Relaxed structures from a DFT study of a neutral P atom on Si's site in H-covered Si(001)-2×1, strained by +3.0% in its plane

They can include metastable forms and reference structures, such as a clean host or a free molecule. Learned potentials proposed many of the starting structures, and made any amorphous part.

A slab (H48PSi223, net moment 1 μB), relaxed in r2SCAN+rVV10 with the first 64 atoms held:
272
Lattice="15.836 0 0 0 15.836 0 0 0 32.5" pbc="T T F"
H 1.154 1.98 6
H 2.805 1.98 6
H 5.113 1.98 6
H 6.764 1.98 6
H 9.072 1.98 6
H 10.723 1.98 6
H 13.031 1.98 6
H 14.682 1.98 6
H 1.154 5.939 6
H 2.805 5.939 6
H 5.113 5.939 6
H 6.764 5.939 6
H 9.072 5.939 6
H 10.723 5.939 6
H 13.031 5.939 6
H 14.682 5.939 6
H 1.154 9.898 6
H 2.805 9.898 6
H 5.113 9.898 6
H 6.764 9.898 6
H 9.072 9.898 6
H 10.723 9.898 6
H 13.031 9.898 6
H 14.682 9.898 6
H 1.154 13.857 6
H 2.805 13.857 6
H 5.113 13.857 6
H 6.764 13.857 6
H 9.072 13.857 6
H 10.723 13.857 6
H 13.031 13.857 6
H 14.682 13.857 6
Si 0 1.98 6.942
Si 3.959 1.98 6.942
Si 7.918 1.98 6.942
Si 11.877 1.98 6.942
Si 0 5.939 6.942
Si 3.959 5.939 6.942
Si 7.918 5.939 6.942
Si 11.877 5.939 6.942
Si 0 9.898 6.942
Si 3.959 9.898 6.942
Si 7.918 9.898 6.942
Si 11.877 9.898 6.942
Si 0 13.857 6.942
Si 3.959 13.857 6.942
Si 7.918 13.857 6.942
Si 11.877 13.857 6.942
Si 0 0 8.273
Si 3.959 0 8.273
Si 7.918 0 8.273
Si 11.877 0 8.273
Si 0 3.959 8.273
Si 3.959 3.959 8.273
Si 7.918 3.959 8.273
Si 11.877 3.959 8.273
Si 0 7.918 8.273
Si 3.959 7.918 8.273
Si 7.918 7.918 8.273
Si 11.877 7.918 8.273
Si 0 11.877 8.273
Si 3.959 11.877 8.273
Si 7.918 11.877 8.273
Si 11.877 11.877 8.273
Si 1.98 0 9.597
Si 5.939 0 9.604
Si 9.897 0 9.597
Si 13.857 0 9.604
Si 1.98 3.959 9.597
Si 5.938 3.959 9.604
Si 9.897 3.959 9.597
Si 13.857 3.959 9.604
Si 1.979 7.918 9.597
Si 5.939 7.918 9.604
Si 9.898 7.918 9.597
Si 13.857 7.918 9.604
Si 1.979 11.877 9.597
Si 5.938 11.877 9.604
Si 9.898 11.877 9.597
Si 13.857 11.877 9.604
Si 1.98 1.98 10.921
Si 5.938 1.979 10.935
Si 9.898 1.979 10.922
Si 13.857 1.979 10.935
Si 1.979 5.938 10.922
Si 5.938 5.938 10.935
Si 9.898 5.938 10.922
Si 13.857 5.938 10.935
Si 1.979 9.898 10.922
Si 5.938 9.897 10.935
Si 9.898 9.898 10.922
Si 13.857 9.898 10.935
Si 1.98 13.856 10.921
Si 5.938 13.857 10.935
Si 9.897 13.857 10.922
Si 13.857 13.857 10.935
Si 0.008 1.979 12.256
Si 3.951 1.979 12.256
Si 7.925 1.979 12.256
Si 11.87 1.979 12.256
Si 0.008 5.938 12.256
Si 3.951 5.938 12.256
Si 7.925 5.938 12.257
Si 11.87 5.938 12.256
Si 0.008 9.897 12.256
Si 3.951 9.898 12.256
Si 7.925 9.898 12.256
Si 11.87 9.898 12.256
Si 0.008 13.857 12.256
Si 3.951 13.857 12.256
Si 7.925 13.857 12.256
Si 11.87 13.857 12.256
Si 0.012 0 13.584
Si 3.947 0 13.584
Si 7.928 0 13.585
Si 11.867 0 13.585
Si 0.011 3.958 13.583
Si 3.948 3.959 13.584
Si 7.928 3.958 13.585
Si 11.867 3.959 13.584
Si 0.011 7.918 13.584
Si 3.948 7.918 13.584
Si 7.929 7.918 13.584
Si 11.867 7.918 13.584
Si 0.011 11.877 13.583
Si 3.948 11.878 13.583
Si 7.928 11.877 13.585
Si 11.867 11.878 13.584
Si 1.98 0 14.938
Si 5.936 0 14.886
Si 9.898 0 14.935
Si 13.859 0 14.886
Si 1.979 3.958 14.935
Si 5.938 3.958 14.886
Si 9.898 3.958 14.935
Si 13.858 3.957 14.887
Si 1.979 7.918 14.935
Si 5.938 7.918 14.886
Si 9.898 7.918 14.935
Si 13.857 7.918 14.887
Si 1.979 11.878 14.935
Si 5.938 11.878 14.886
Si 9.898 11.878 14.935
Si 13.857 11.878 14.887
Si 5.936 1.978 16.204
Si 13.858 1.978 16.204
Si 5.937 5.938 16.203
Si 13.859 5.937 16.203
Si 5.937 9.898 16.203
Si 13.858 9.899 16.203
Si 5.936 13.858 16.204
Si 13.858 13.858 16.204
Si 1.98 1.98 16.276
Si 9.898 1.979 16.275
Si 1.979 5.937 16.273
Si 9.899 5.938 16.273
Si 1.979 9.898 16.272
Si 9.899 9.898 16.273
Si 1.98 13.855 16.276
Si 9.898 13.857 16.275
Si 3.997 1.979 17.567
Si 7.878 1.975 17.562
Si 11.917 1.975 17.563
Si 15.798 1.979 17.567
Si 3.995 5.937 17.562
Si 7.88 5.936 17.56
Si 11.917 5.935 17.561
Si 15.799 5.937 17.564
Si 3.995 9.899 17.563
Si 7.88 9.901 17.56
Si 11.916 9.901 17.561
Si 15.799 9.899 17.564
Si 3.997 13.857 17.567
Si 7.878 13.861 17.562
Si 11.917 13.861 17.563
Si 15.799 13.857 17.567
Si 4.009 0 18.896
Si 7.866 0 18.895
Si 11.927 0 18.896
Si 15.785 0 18.895
Si 4.007 3.961 18.895
Si 7.864 3.956 18.885
Si 11.934 3.954 18.887
Si 15.785 3.96 18.894
Si 4.002 7.918 18.885
Si 7.865 7.918 18.88
Si 11.936 7.918 18.88
Si 15.788 7.918 18.89
Si 4.007 11.875 18.895
Si 7.864 11.88 18.885
Si 11.934 11.882 18.887
Si 15.785 11.876 18.895
Si 1.979 0 20.107
Si 9.895 0 20.109
Si 9.897 3.933 20.085
Si 1.978 3.957 20.108
Si 1.978 7.918 20.107
Si 9.902 7.918 20.08
Si 1.978 11.879 20.108
Si 9.897 11.902 20.086
Si 5.939 0 20.328
Si 13.856 0 20.328
Si 5.943 3.954 20.325
Si 13.855 3.955 20.327
Si 5.935 7.918 20.308
Si 13.857 7.918 20.32
Si 5.943 11.881 20.325
Si 13.855 11.881 20.327
Si 9.918 5.924 21.323
Si 9.918 9.912 21.324
Si 1.978 1.979 21.39
Si 9.896 1.975 21.384
Si 1.977 5.938 21.386
Si 1.977 9.898 21.386
Si 1.978 13.857 21.39
Si 9.896 13.861 21.384
Si 5.937 1.979 21.7
Si 13.856 1.978 21.7
Si 5.92 5.948 21.681
Si 13.861 5.943 21.691
Si 5.92 9.888 21.681
Si 13.861 9.894 21.691
Si 5.937 13.857 21.7
Si 13.856 13.858 21.7
Si 8.072 5.884 22.793
Si 11.729 5.908 22.847
Si 11.729 9.929 22.848
Si 8.071 9.953 22.794
Si 0.133 1.978 22.883
Si 3.824 1.978 22.881
Si 8.051 1.976 22.874
Si 11.74 1.972 22.875
Si 0.134 5.938 22.883
Si 3.819 5.938 22.886
Si 0.134 9.898 22.883
Si 3.819 9.898 22.886
Si 0.133 13.858 22.882
Si 3.824 13.858 22.881
Si 8.051 13.86 22.873
Si 11.74 13.865 22.875
P 8.713 7.917 23.79
Si 11.067 7.918 23.94
Si 8.689 0 24.047
Si 11.101 0 24.048
Si 11.105 3.948 24.042
Si 8.699 3.954 24.044
Si 8.699 11.883 24.044
Si 11.105 11.889 24.043
Si 0.771 0 24.058
Si 3.189 0 24.057
Si 0.769 3.957 24.056
Si 3.188 3.955 24.057
Si 0.767 7.918 24.056
Si 3.185 7.918 24.057
Si 0.769 11.879 24.056
Si 3.188 11.88 24.056
H 8.267 7.917 25.134
H 8.17 4.011 25.44
H 11.608 3.981 25.449
H 11.287 7.918 25.417
H 8.17 11.826 25.44
H 11.608 11.856 25.449
H 0.278 0 25.468
H 3.685 0 25.466
H 8.185 0 25.454
H 11.602 0 25.456
H 0.277 3.961 25.467
H 3.682 3.961 25.467
H 0.275 7.918 25.467
H 3.68 7.918 25.468
H 0.277 11.874 25.467
H 3.682 11.875 25.467

A slab (H48PSi223, net moment 1 μB), relaxed in r2SCAN+rVV10 with the first 64 atoms held:
272
Lattice="15.836 0 0 0 15.836 0 0 0 32.5" pbc="T T F"
H 1.154 1.98 6
H 2.805 1.98 6
H 5.113 1.98 6
H 6.764 1.98 6
H 9.072 1.98 6
H 10.723 1.98 6
H 13.031 1.98 6
H 14.682 1.98 6
H 1.154 5.939 6
H 2.805 5.939 6
H 5.113 5.939 6
H 6.764 5.939 6
H 9.072 5.939 6
H 10.723 5.939 6
H 13.031 5.939 6
H 14.682 5.939 6
H 1.154 9.898 6
H 2.805 9.898 6
H 5.113 9.898 6
H 6.764 9.898 6
H 9.072 9.898 6
H 10.723 9.898 6
H 13.031 9.898 6
H 14.682 9.898 6
H 1.154 13.857 6
H 2.805 13.857 6
H 5.113 13.857 6
H 6.764 13.857 6
H 9.072 13.857 6
H 10.723 13.857 6
H 13.031 13.857 6
H 14.682 13.857 6
Si 0 1.98 6.942
Si 3.959 1.98 6.942
Si 7.918 1.98 6.942
Si 11.877 1.98 6.942
Si 0 5.939 6.942
Si 3.959 5.939 6.942
Si 7.918 5.939 6.942
Si 11.877 5.939 6.942
Si 0 9.898 6.942
Si 3.959 9.898 6.942
Si 7.918 9.898 6.942
Si 11.877 9.898 6.942
Si 0 13.857 6.942
Si 3.959 13.857 6.942
Si 7.918 13.857 6.942
Si 11.877 13.857 6.942
Si 0 0 8.273
Si 3.959 0 8.273
Si 7.918 0 8.273
Si 11.877 0 8.273
Si 0 3.959 8.273
Si 3.959 3.959 8.273
Si 7.918 3.959 8.273
Si 11.877 3.959 8.273
Si 0 7.918 8.273
Si 3.959 7.918 8.273
Si 7.918 7.918 8.273
Si 11.877 7.918 8.273
Si 0 11.877 8.273
Si 3.959 11.877 8.273
Si 7.918 11.877 8.273
Si 11.877 11.877 8.273
Si 1.979 0 9.597
Si 5.939 0 9.604
Si 9.898 0 9.597
Si 13.857 0 9.604
Si 1.979 3.959 9.597
Si 5.939 3.959 9.604
Si 9.898 3.959 9.597
Si 13.857 3.959 9.604
Si 1.979 7.918 9.597
Si 5.939 7.918 9.604
Si 9.898 7.918 9.597
Si 13.857 7.918 9.604
Si 1.979 11.877 9.597
Si 5.939 11.877 9.604
Si 9.898 11.877 9.597
Si 13.857 11.877 9.604
Si 1.979 1.979 10.922
Si 5.938 1.979 10.935
Si 9.898 1.979 10.922
Si 13.857 1.98 10.934
Si 1.979 5.938 10.922
Si 5.939 5.938 10.935
Si 9.898 5.939 10.922
Si 13.857 5.938 10.934
Si 1.979 9.897 10.922
Si 5.939 9.898 10.935
Si 9.898 9.898 10.922
Si 13.857 9.897 10.934
Si 1.978 13.856 10.922
Si 5.938 13.857 10.935
Si 9.898 13.856 10.923
Si 13.857 13.856 10.935
Si 0.007 1.979 12.256
Si 3.951 1.979 12.255
Si 7.926 1.979 12.256
Si 11.87 1.979 12.256
Si 0.007 5.938 12.257
Si 3.951 5.939 12.255
Si 7.926 5.938 12.256
Si 11.87 5.939 12.256
Si 0.007 9.897 12.256
Si 3.951 9.898 12.255
Si 7.926 9.898 12.256
Si 11.87 9.898 12.256
Si 0.007 13.856 12.259
Si 3.95 13.857 12.255
Si 7.926 13.856 12.256
Si 11.871 13.857 12.256
Si 0.01 0.001 13.586
Si 3.947 0 13.583
Si 7.929 0 13.584
Si 11.868 0 13.584
Si 0.01 3.958 13.584
Si 3.947 3.959 13.583
Si 7.929 3.958 13.583
Si 11.868 3.959 13.584
Si 0.01 7.918 13.584
Si 3.947 7.918 13.582
Si 7.929 7.918 13.583
Si 11.868 7.918 13.584
Si 0.009 11.875 13.586
Si 3.947 11.877 13.583
Si 7.929 11.877 13.584
Si 11.868 11.877 13.584
Si 1.979 0 14.936
Si 5.937 -0.001 14.883
Si 9.9 -0.001 14.934
Si 13.856 0.001 14.89
Si 1.979 3.958 14.934
Si 5.938 3.958 14.884
Si 9.899 3.958 14.934
Si 13.857 3.958 14.888
Si 1.979 7.918 14.934
Si 5.938 7.919 14.884
Si 9.899 7.919 14.934
Si 13.857 7.918 14.888
Si 1.979 11.876 14.936
Si 5.937 11.878 14.883
Si 9.899 11.878 14.934
Si 13.856 11.875 14.89
Si 5.937 1.978 16.2
Si 13.856 1.981 16.209
Si 5.937 5.939 16.198
Si 13.858 5.938 16.205
Si 5.937 9.899 16.2
Si 13.856 9.895 16.209
Si 5.936 13.856 16.201
Si 13.856 13.856 16.206
Si 1.98 1.981 16.274
Si 9.901 1.978 16.272
Si 1.978 5.938 16.271
Si 9.901 5.938 16.27
Si 1.98 9.896 16.275
Si 9.901 9.899 16.272
Si 1.975 13.856 16.273
Si 9.899 13.856 16.274
Si 3.999 1.978 17.563
Si 7.881 1.971 17.555
Si 11.913 1.978 17.569
Si 15.8 1.979 17.567
Si 3.997 5.938 17.558
Si 7.88 5.939 17.553
Si 11.916 5.938 17.563
Si 15.8 5.938 17.565
Si 3.999 9.899 17.563
Si 7.881 9.906 17.555
Si 11.913 9.899 17.569
Si 15.8 9.898 17.567
Si 3.992 13.856 17.558
Si 7.879 13.856 17.558
Si 11.915 13.856 17.566
Si 15.795 13.856 17.567
Si 15.781 0 18.895
Si 4.007 3.963 18.887
Si 7.869 3.954 18.869
Si 11.932 3.963 18.893
Si 15.791 3.96 18.892
Si 4.007 7.914 18.887
Si 7.869 7.923 18.869
Si 11.932 7.914 18.892
Si 15.79 7.917 18.892
Si 4.004 11.88 18.887
Si 7.866 11.881 18.886
Si 11.927 11.879 18.895
Si 15.781 11.877 18.895
Si 4.004 15.833 18.888
Si 7.866 15.832 18.886
Si 11.927 15.834 18.895
Si 9.888 3.936 20.091
Si 1.985 3.957 20.107
Si 1.984 7.919 20.107
Si 9.888 7.941 20.091
Si 1.977 11.879 20.104
Si 9.893 11.889 20.1
Si 1.976 15.834 20.104
Si 9.893 15.824 20.1
Si 13.853 -0.001 20.331
Si 5.952 3.938 20.305
Si 13.861 3.955 20.324
Si 5.952 7.939 20.306
Si 13.861 7.922 20.324
Si 5.935 11.887 20.313
Si 13.853 11.878 20.332
Si 5.935 15.826 20.313
Si 9.93 5.939 21.319
Si 1.977 1.976 21.384
Si 9.894 1.965 21.366
Si 2.004 5.938 21.384
Si 1.977 9.9 21.384
Si 9.894 9.912 21.366
Si 1.976 13.856 21.387
Si 9.891 13.857 21.384
Si 5.946 5.938 21.637
Si 5.925 1.967 21.679
Si 13.853 1.982 21.701
Si 13.876 5.939 21.68
Si 5.925 9.91 21.679
Si 13.853 9.895 21.701
Si 5.936 13.856 21.693
Si 13.85 13.857 21.704
P 8.099 5.939 22.749
Si 8.036 1.974 22.837
Si 8.036 9.903 22.837
Si 0.135 1.98 22.882
Si 3.823 1.973 22.873
Si 11.727 1.975 22.869
Si 0.153 5.939 22.881
Si 3.856 5.938 22.898
Si 11.749 5.939 22.851
Si 0.135 9.897 22.882
Si 3.823 9.904 22.873
Si 11.727 9.903 22.868
Si 0.131 13.857 22.882
Si 3.824 13.856 22.875
Si 8.047 13.857 22.874
Si 11.732 13.857 22.88
Si 8.674 3.994 23.924
Si 8.674 7.884 23.925
Si 8.68 0.01 24.041
Si 11.092 0.002 24.045
Si 11.083 3.971 24.002
Si 11.083 7.906 24.002
Si 8.68 11.868 24.041
Si 11.092 11.876 24.045
Si 0.772 0 24.054
Si 0.784 3.958 24.053
Si 3.204 3.951 24.053
Si 0.784 7.919 24.053
Si 3.205 7.926 24.053
Si 0.772 11.878 24.054
Si 3.19 11.88 24.052
Si 3.19 15.833 24.052
H 8.078 4.205 25.275
H 8.078 7.673 25.276
H 8.171 0.025 25.446
H 11.499 3.999 25.436
H 11.499 7.879 25.436
H 8.17 11.853 25.446
H 0.281 0.003 25.466
H 3.689 0.003 25.46
H 11.589 0.014 25.454
H 3.699 3.948 25.463
H 0.298 3.965 25.466
H 0.298 7.912 25.466
H 3.7 7.929 25.463
H 0.281 11.874 25.466
H 3.689 11.875 25.461
H 11.589 11.864 25.454

A slab (H48PSi223, net moment 0.8 μB), relaxed in r2SCAN+rVV10 with the first 64 atoms held:
272
Lattice="15.836 0 0 0 15.836 0 0 0 32.5" pbc="T T F"
H 1.154 1.98 6
H 2.805 1.98 6
H 5.113 1.98 6
H 6.764 1.98 6
H 9.072 1.98 6
H 10.723 1.98 6
H 13.031 1.98 6
H 14.682 1.98 6
H 1.154 5.939 6
H 2.805 5.939 6
H 5.113 5.939 6
H 6.764 5.939 6
H 9.072 5.939 6
H 10.723 5.939 6
H 13.031 5.939 6
H 14.682 5.939 6
H 1.154 9.898 6
H 2.805 9.898 6
H 5.113 9.898 6
H 6.764 9.898 6
H 9.072 9.898 6
H 10.723 9.898 6
H 13.031 9.898 6
H 14.682 9.898 6
H 1.154 13.857 6
H 2.805 13.857 6
H 5.113 13.857 6
H 6.764 13.857 6
H 9.072 13.857 6
H 10.723 13.857 6
H 13.031 13.857 6
H 14.682 13.857 6
Si 0 1.98 6.942
Si 3.959 1.98 6.942
Si 7.918 1.98 6.942
Si 11.877 1.98 6.942
Si 0 5.939 6.942
Si 3.959 5.939 6.942
Si 7.918 5.939 6.942
Si 11.877 5.939 6.942
Si 0 9.898 6.942
Si 3.959 9.898 6.942
Si 7.918 9.898 6.942
Si 11.877 9.898 6.942
Si 0 13.857 6.942
Si 3.959 13.857 6.942
Si 7.918 13.857 6.942
Si 11.877 13.857 6.942
Si 0 0 8.273
Si 3.959 0 8.273
Si 7.918 0 8.273
Si 11.877 0 8.273
Si 0 3.959 8.273
Si 3.959 3.959 8.273
Si 7.918 3.959 8.273
Si 11.877 3.959 8.273
Si 0 7.918 8.273
Si 3.959 7.918 8.273
Si 7.918 7.918 8.273
Si 11.877 7.918 8.273
Si 0 11.877 8.273
Si 3.959 11.877 8.273
Si 7.918 11.877 8.273
Si 11.877 11.877 8.273
Si 1.98 0 9.597
Si 5.939 0 9.604
Si 9.897 0 9.597
Si 13.857 -0.001 9.605
Si 1.979 3.959 9.597
Si 5.939 3.959 9.604
Si 9.898 3.959 9.597
Si 13.857 3.959 9.604
Si 1.98 7.918 9.597
Si 5.939 7.918 9.604
Si 9.898 7.918 9.597
Si 13.857 7.918 9.604
Si 1.98 11.877 9.597
Si 5.939 11.877 9.604
Si 9.897 11.877 9.597
Si 13.857 11.878 9.605
Si 1.979 1.979 10.921
Si 5.939 1.979 10.934
Si 9.898 1.979 10.921
Si 13.857 1.979 10.934
Si 1.979 5.938 10.921
Si 5.938 5.938 10.934
Si 9.898 5.938 10.921
Si 13.857 5.938 10.934
Si 1.979 9.898 10.921
Si 5.939 9.898 10.934
Si 9.898 9.898 10.921
Si 13.857 9.898 10.934
Si 1.98 13.856 10.922
Si 5.939 13.856 10.936
Si 9.898 13.856 10.922
Si 13.857 13.856 10.938
Si 0.008 1.979 12.255
Si 3.951 1.979 12.255
Si 7.926 1.979 12.255
Si 11.869 1.979 12.255
Si 0.008 5.938 12.255
Si 3.951 5.939 12.255
Si 7.926 5.938 12.254
Si 11.869 5.939 12.255
Si 0.008 9.897 12.255
Si 3.951 9.898 12.255
Si 7.926 9.897 12.255
Si 11.869 9.898 12.255
Si 0.01 13.856 12.258
Si 3.951 13.857 12.257
Si 7.926 13.856 12.256
Si 11.867 13.856 12.258
Si 0.012 0.001 13.584
Si 3.947 0.001 13.583
Si 7.93 0 13.583
Si 11.865 0.002 13.584
Si 0.01 3.958 13.582
Si 3.947 3.959 13.581
Si 7.931 3.958 13.581
Si 11.867 3.959 13.581
Si 0.01 7.918 13.582
Si 3.946 7.918 13.582
Si 7.93 7.918 13.581
Si 11.867 7.919 13.582
Si 0.013 11.875 13.584
Si 3.947 11.876 13.583
Si 7.93 11.876 13.583
Si 11.865 11.876 13.584
Si 1.98 0.002 14.937
Si 5.938 0 14.882
Si 9.896 0.002 14.937
Si 13.856 -0.001 14.883
Si 1.978 3.958 14.932
Si 5.939 3.958 14.879
Si 9.899 3.958 14.932
Si 13.857 3.958 14.883
Si 1.978 7.919 14.932
Si 5.938 7.919 14.879
Si 9.899 7.919 14.932
Si 13.856 7.919 14.883
Si 1.981 11.875 14.937
Si 5.939 11.877 14.882
Si 9.897 11.875 14.937
Si 13.857 11.878 14.883
Si 5.939 1.981 16.198
Si 13.857 1.978 16.198
Si 5.939 5.938 16.192
Si 13.857 5.938 16.197
Si 5.939 9.896 16.198
Si 13.857 9.899 16.198
Si 5.939 13.856 16.198
Si 13.857 13.856 16.201
Si 1.978 1.984 16.277
Si 9.899 1.984 16.277
Si 1.973 5.938 16.267
Si 9.905 5.938 16.267
Si 1.978 9.893 16.278
Si 9.899 9.893 16.277
Si 1.976 13.856 16.273
Si 9.902 13.856 16.272
Si 3.994 5.938 17.543
Si 7.883 5.938 17.543
Si 4.004 1.979 17.562
Si 7.873 1.98 17.562
Si 11.92 1.977 17.559
Si 15.794 1.977 17.56
Si 11.918 5.939 17.558
Si 15.795 5.938 17.558
Si 4.005 9.897 17.562
Si 7.873 9.897 17.562
Si 11.919 9.9 17.56
Si 15.794 9.9 17.56
Si 3.996 13.856 17.554
Si 7.882 13.856 17.554
Si 11.918 13.857 17.563
Si 15.795 13.856 17.564
Si 11.933 0.001 18.89
Si 15.781 0 18.891
Si 3.999 3.972 18.88
Si 7.877 3.972 18.88
Si 11.938 3.957 18.881
Si 15.775 3.957 18.881
Si 4 7.905 18.88
Si 7.878 7.905 18.879
Si 11.938 7.92 18.881
Si 15.776 7.919 18.882
Si 4.007 11.879 18.883
Si 7.87 11.879 18.882
Si 11.933 11.877 18.891
Si 15.78 11.876 18.891
Si 4.007 15.834 18.882
Si 7.871 15.834 18.882
Si 1.97 3.948 20.084
Si 9.906 3.948 20.084
Si 1.971 7.929 20.084
Si 9.907 7.929 20.084
Si 1.978 11.881 20.094
Si 9.899 11.882 20.094
Si 1.978 15.831 20.094
Si 9.9 15.832 20.094
Si 13.857 0.003 20.331
Si 5.938 3.948 20.298
Si 13.856 3.959 20.324
Si 5.939 7.929 20.298
Si 13.857 7.918 20.324
Si 5.939 11.879 20.302
Si 13.857 11.874 20.331
Si 5.939 15.834 20.302
Si 1.972 5.938 21.33
Si 9.906 5.939 21.329
Si 1.98 1.974 21.37
Si 9.897 1.975 21.37
Si 1.981 9.902 21.37
Si 9.897 9.903 21.37
Si 1.979 13.856 21.377
Si 9.898 13.857 21.377
P 5.939 5.938 21.642
Si 5.939 1.973 21.684
Si 13.857 1.987 21.702
Si 13.857 5.938 21.693
Si 5.939 9.904 21.684
Si 13.857 9.89 21.703
Si 5.939 13.856 21.684
Si 13.857 13.857 21.699
Si 3.825 5.938 22.808
Si 8.053 5.939 22.809
Si 0.147 1.982 22.876
Si 3.833 1.962 22.851
Si 8.045 1.963 22.851
Si 11.73 1.982 22.876
Si 0.157 5.939 22.86
Si 11.721 5.939 22.859
Si 0.147 9.895 22.876
Si 3.833 9.914 22.852
Si 8.045 9.915 22.851
Si 11.73 9.895 22.876
Si 0.139 13.856 22.874
Si 3.828 13.856 22.863
Si 8.049 13.857 22.862
Si 11.739 13.857 22.874
Si 0.781 0 24.045
Si 11.097 0 24.045
Si 0.82 3.969 24.026
Si 3.245 3.956 24.003
Si 8.633 3.957 24.002
Si 11.058 3.969 24.025
Si 0.82 7.908 24.026
Si 3.245 7.921 24.003
Si 8.633 7.922 24.003
Si 11.058 7.908 24.025
Si 0.781 11.878 24.045
Si 3.198 11.883 24.04
Si 8.68 11.883 24.04
Si 11.097 11.878 24.045
Si 3.197 15.83 24.04
Si 8.68 15.831 24.04
H 3.703 0.006 25.446
H 8.176 0.006 25.446
H 0.368 3.985 25.45
H 3.761 4.002 25.403
H 8.116 4.003 25.403
H 11.509 3.985 25.449
H 0.369 7.892 25.45
H 3.762 7.874 25.403
H 8.116 7.875 25.404
H 11.509 7.893 25.45
H 3.703 11.871 25.446
H 8.175 11.872 25.446
H 0.292 0.004 25.457
H 11.586 0.004 25.457
H 0.292 11.873 25.457
H 11.585 11.874 25.457
